Relaxed structures from a DFT study of the Σ9 (221)[1-10] symmetric tilt grain boundary in CsCl-type RuAl

They can include metastable forms and reference structures, such as a clean host or a free molecule. Learned potentials proposed many of the starting structures, and made any amorphous part.

One form of the boundary (RuAl), relaxed in r2SCAN:
{"group": "Cmcm", "cell": {"a": 4.219, "b": 12.656, "c": 24.43}, "sites": [["Al", "4c", 0, 0.0478, 0.75], ["Al", "4c", 0, 0.2775, 0.75], ["Al", "8f", 0, 0.0541, 0.0993], ["Al", "8f", 0, 0.1688, 0.5599], ["Al", "8f", 0, 0.2862, 0.1415], ["Al", "8f", 0, 0.3855, 0.5227], ["Al", "8f", 0, 0.4954, 0.1816], ["Ru", "4a", 0, 0, 0], ["Ru", "4c", 0, 0.3329, 0.25], ["Ru", "8f", 0, 0.1122, 0.6604], ["Ru", "8f", 0, 0.1223, 0.1982], ["Ru", "8f", 0, 0.2226, 0.0416], ["Ru", "8f", 0, 0.3327, 0.6297], ["Ru", "8f", 0, 0.4454, 0.0795]]}

One form of the boundary (RuAl), relaxed in r2SCAN:
{"group": "Cmc2_1", "cell": {"a": 4.219, "b": 12.656, "c": 24.365}, "sites": [["Al", "4a", 0, 0.0118, 0.5303], ["Al", "4a", 0, 0.0949, 0.1818], ["Al", "4a", 0, 0.103, 0.833], ["Al", "4a", 0, 0.1217, 0.3731], ["Al", "4a", 0, 0.122, 0.7286], ["Al", "4a", 0, 0.2123, 0.9883], ["Al", "4a", 0, 0.2349, 0.5718], ["Al", "4a", 0, 0.3196, 0.7847], ["Al", "4a", 0, 0.3233, 0.1554], ["Al", "4a", 0, 0.3446, 0.4056], ["Al", "4a", 0, 0.4338, 0.9482], ["Al", "4a", 0, 0.4572, 0.6118], ["Ru", "4a", 0, 0.0457, 0.929], ["Ru", "4a", 0, 0.0712, 0.6317], ["Ru", "4a", 0, 0.074, 0.277], ["Ru", "4a", 0, 0.1581, 0.0906], ["Ru", "4a", 0, 0.1793, 0.4691], ["Ru", "4a", 0, 0.2689, 0.8846], ["Ru", "4a", 0, 0.2924, 0.6806], ["Ru", "4a", 0, 0.2927, 0.2874], ["Ru", "4a", 0, 0.377, 0.0512], ["Ru", "4a", 0, 0.4002, 0.5094], ["Ru", "4a", 0, 0.4904, 0.2238], ["Ru", "4a", 0, 0.4917, 0.8396]]}

One form of the boundary (50 Al and 50 Ru atoms), relaxed in r2SCAN:
100
Lattice="8.4373 0 0 -2.1093 6.328 0 0 0 25.5692" pbc="T T T"
Al -1.058 4.412 0.023
Al 3.162 4.416 0.009
Ru 1.053 3.02 0.479
Ru 5.269 3.018 0.469
Al 3.163 1.626 0.923
Al 7.376 1.632 0.907
Ru 5.265 0.21 1.444
Ru 1.055 0.226 1.458
Al 1.05 5.129 1.948
Al 5.271 5.133 1.921
Ru -1.061 3.73 2.5
Ru 3.164 3.735 2.499
Al 1.05 2.325 2.978
Al 5.273 2.287 2.952
Ru 3.155 0.945 3.398
Ru 7.386 0.926 3.374
Al 3.149 5.845 3.943
Al -1.047 5.836 3.954
Ru 5.268 4.351 4.437
Ru 1.054 4.396 4.495
Al 3.149 3.01 4.988
Al 7.389 3.02 4.98
Al 7.375 0.092 5.584
Al 3.161 0.194 5.631
Ru 0.995 1.579 5.6
Ru 5.324 1.588 5.598
Al 5.257 3.866 6.82
Al 1.064 3.837 6.856
Ru -1.017 5.477 6.959
Ru 3.118 5.471 6.952
Ru 7.388 0.728 7.84
Al 3.17 0.454 8.054
Ru 1.086 1.813 8.312
Ru 5.244 1.843 8.307
Al -1.07 3.33 8.711
Al 3.18 3.341 8.766
Ru 5.274 4.75 9.116
Ru 1.056 4.62 9.206
Al -1.034 6.041 9.738
Al 3.147 6.05 9.724
Ru 3.171 1.205 10.331
Ru 7.379 1.186 10.274
Al 1.067 2.611 10.807
Al 5.266 2.639 10.787
Ru -1.061 3.977 11.207
Ru 3.175 4.015 11.23
Al 1.051 5.386 11.748
Al 5.283 5.388 11.736
Ru 1.039 0.487 12.218
Ru 5.294 0.501 12.218
Al 3.166 1.911 12.793
Al 7.386 1.916 12.808
Ru 1.059 3.31 13.254
Ru 5.275 3.308 13.264
Al -1.048 4.696 13.692
Al 3.165 4.702 13.707
Ru 1.063 6.118 14.228
Ru 5.273 6.102 14.242
Al 1.057 1.195 14.706
Al 5.278 1.199 14.732
Ru 3.164 2.593 15.283
Ru 7.389 2.598 15.285
Al 1.055 4.041 15.737
Al 5.278 4.003 15.763
Ru -1.058 5.401 16.159
Ru 3.173 5.383 16.182
Al 3.179 0.483 16.728
Al 7.374 0.492 16.738
Ru 1.06 1.977 17.222
Ru 5.274 1.932 17.279
Al -1.061 3.308 17.765
Al 3.179 3.318 17.772
Ru 1.004 4.74 18.382
Ru 5.333 4.749 18.384
Al 3.167 6.134 18.416
Al -1.047 6.236 18.368
Al 1.071 2.462 19.605
Al 5.264 2.491 19.641
Ru 3.21 0.857 19.737
Ru 7.345 0.851 19.743
Ru -1.06 5.6 20.625
Al 3.158 5.874 20.838
Ru 1.084 4.485 21.092
Ru 5.242 4.515 21.097
Al 7.398 2.998 21.496
Al 3.148 2.987 21.551
Ru 1.054 1.578 21.9
Ru 5.272 1.708 21.991
Al 3.181 0.278 22.509
Al 7.362 0.287 22.522
Ru -1.051 5.142 23.058
Ru 3.157 5.123 23.116
Al 1.062 3.689 23.572
Al 5.261 3.717 23.592
Ru 3.153 2.313 24.015
Ru 7.389 2.351 23.991
Al 1.045 0.94 24.52
Al 5.277 0.942 24.533
Ru 1.034 5.827 25.002
Ru 5.289 5.841 25.003

The boundary's supercell (72 Al and 72 Ru atoms), relaxed in r2SCAN:
144
Lattice="6.328 6.328 0 -6.328 6.328 0 0 0 24.4298" pbc="T T T"
Ru 0.001 3.512 0.259
Ru -2.109 9.84 0.259
Ru 2.109 9.84 0.259
Al -2.109 2.138 0.708
Al 2.11 2.137 0.707
Al 0 8.466 0.708
Ru 0 0.696 1.189
Ru -2.11 7.022 1.189
Ru 2.109 7.023 1.189
Al -4.219 5.65 1.67
Al 0 5.649 1.671
Al 4.219 5.65 1.669
Ru -2.11 4.215 2.417
Ru 2.11 4.216 2.417
Ru -0.001 10.544 2.417
Al 0 2.709 2.703
Al -2.109 9.035 2.702
Al 2.109 9.036 2.703
Ru -4.218 7.755 3.162
Ru 0 7.755 3.162
Ru 4.219 7.756 3.163
Al 0 0.064 3.688
Al -2.109 6.392 3.688
Al 2.11 6.392 3.688
Ru -4.218 4.785 4.086
Ru 0 4.784 4.087
Ru 4.219 4.784 4.085
Al -2.11 3.523 5.347
Ru 0 2.121 5.352
Al 2.109 3.525 5.353
Al -4.219 6.94 5.352
Al 0 6.938 5.352
Al 4.219 6.938 5.352
Ru -2.109 8.449 5.352
Ru 2.109 8.448 5.353
Al 0 9.852 5.351
Ru -4.218 4.784 6.616
Ru -0.001 4.784 6.618
Ru 4.218 4.783 6.616
Al 0 0.062 7.016
Al -2.11 6.391 7.015
Al 2.109 6.389 7.015
Ru -4.219 7.753 7.542
Ru 0 7.754 7.542
Ru 4.218 7.754 7.542
Al -0.001 2.707 8.002
Al -2.11 9.035 8.001
Al 2.109 9.035 8.001
Ru -2.11 4.214 8.287
Ru 2.107 4.213 8.287
Ru 0 10.541 8.288
Al -4.219 5.647 9.033
Al 0 5.648 9.034
Al 4.218 5.647 9.032
Ru -0.001 0.693 9.515
Ru -2.11 7.021 9.514
Ru 2.11 7.021 9.514
Al -2.11 2.136 9.997
Al 2.109 2.135 9.997
Al 0 8.463 9.997
Ru 0 3.51 10.445
Ru -2.11 9.838 10.445
Ru 2.109 9.838 10.445
Al -2.11 4.883 10.906
Al 2.109 4.883 10.906
Al 0 11.211 10.906
Ru -4.219 6.326 11.459
Ru 0 6.327 11.46
Ru 4.219 6.327 11.458
Al 0 1.442 12.013
Al -2.11 7.77 12.013
Al 2.109 7.771 12.013
Ru -2.109 2.816 12.474
Ru 2.109 2.816 12.474
Ru -0.001 9.144 12.474
Al 0 4.19 12.923
Al -2.11 10.519 12.922
Al 2.109 10.518 12.923
Ru -2.109 5.633 13.404
Ru 2.11 5.634 13.404
Ru 0 11.96 13.404
Al -4.219 7.006 13.884
Al 0 7.006 13.886
Al 4.219 7.006 13.885
Ru 0.001 2.112 14.632
Ru -2.11 8.44 14.632
Ru 2.11 8.44 14.632
Al -2.109 3.62 14.918
Al 2.109 3.621 14.917
Al 0 9.947 14.918
Ru -4.219 4.9 15.378
Ru 0 4.901 15.377
Ru 4.218 4.901 15.377
Al -2.11 6.264 15.903
Al 2.109 6.264 15.903
Al 0 12.591 15.903
Ru -4.219 7.872 16.3
Ru 0 7.872 16.301
Ru 4.218 7.871 16.301
Al 0 2.804 17.566
Ru -2.109 4.208 17.568
Ru 2.109 4.207 17.567
Al -4.219 5.718 17.567
Al 0 5.718 17.567
Al 4.219 5.716 17.566
Al -2.109 9.131 17.567
Al 2.11 9.133 17.562
Ru 0 10.535 17.567
Ru -4.218 7.873 18.831
Ru 0.001 7.872 18.833
Ru 4.218 7.872 18.831
Al -2.109 6.267 19.23
Al 2.11 6.265 19.23
Al 0 12.594 19.231
Ru -4.218 4.902 19.757
Ru 0 4.902 19.757
Ru 4.219 4.903 19.757
Al -2.109 3.621 20.216
Al 2.11 3.62 20.216
Al 0.001 9.949 20.216
Ru 0 2.115 20.503
Ru -2.107 8.443 20.502
Ru 2.11 8.442 20.502
Al -4.218 7.009 21.247
Al 0 7.008 21.249
Al 4.219 7.008 21.248
Ru -2.11 5.635 21.729
Ru 2.11 5.635 21.729
Ru 0.001 11.963 21.73
Al 0 4.193 22.212
Al -2.109 10.521 22.212
Al 2.11 10.52 22.212
Ru -2.109 2.818 22.659
Ru 2.11 2.818 22.659
Ru 0 9.146 22.66
Al 0 1.445 23.121
Al -2.109 7.773 23.121
Al 2.11 7.773 23.121
Ru -4.219 6.329 23.673
Ru 0 6.329 23.675
Ru 4.219 6.33 23.674
Al -2.109 4.885 24.227
Al 2.11 4.885 24.227
Al 0 11.214 24.228

The cleaved cell (24 Al and 24 Ru atoms, net moment 2.9 μB), relaxed in r2SCAN:
48
Lattice="4.2186 0 0 2.1093 6.328 0 0 0 37.4298" pbc="T T F"
Ru 4.219 4.967 7.102
Al 4.219 0.108 7.415
Ru 2.109 1.368 7.867
Al 4.219 2.716 8.381
Ru 2.109 4.199 8.62
Al 4.219 5.651 9.45
Ru 4.219 0.683 9.887
Al 2.109 2.108 10.348
Ru 4.219 3.495 10.807
Al 2.109 4.872 11.273
Ru 4.219 6.318 11.837
Al 4.219 1.439 12.38
Ru 2.109 2.814 12.841
Al 4.219 4.18 13.289
Ru 2.109 5.634 13.768
Al 2.109 0.683 14.251
Ru 4.219 2.111 15.017
Al 2.109 3.618 15.277
Ru 4.219 4.9 15.743
Al 2.109 6.254 16.266
Ru 2.109 1.539 16.669
Ru 2.109 4.2 17.932
Al 4.219 5.71 17.932
Al 4.219 2.807 17.972
Ru 2.109 1.531 19.202
Al 2.109 6.256 19.597
Ru 4.219 4.894 20.119
Al 2.109 3.612 20.58
Ru 4.219 2.101 20.87
Al 2.109 0.664 21.63
Ru 2.109 5.629 22.09
Al 4.219 4.194 22.573
Ru 2.109 2.805 23.016
Al 4.219 1.438 23.495
Ru 2.109 0.001 24.076
Al 2.109 4.89 24.555
Ru 4.219 3.52 25.039
Al 2.109 2.137 25.51
Ru 4.219 0.694 26.003
Al 4.219 5.599 26.572
Ru 2.109 4.233 27.046
Al 4.219 2.802 27.497
Ru 2.109 1.399 27.952
Al 4.219 0.016 28.493
Ru 4.219 4.912 29.095
Al 2.109 3.485 29.463
Ru 4.219 2.122 29.967
Al 2.109 0.786 30.328
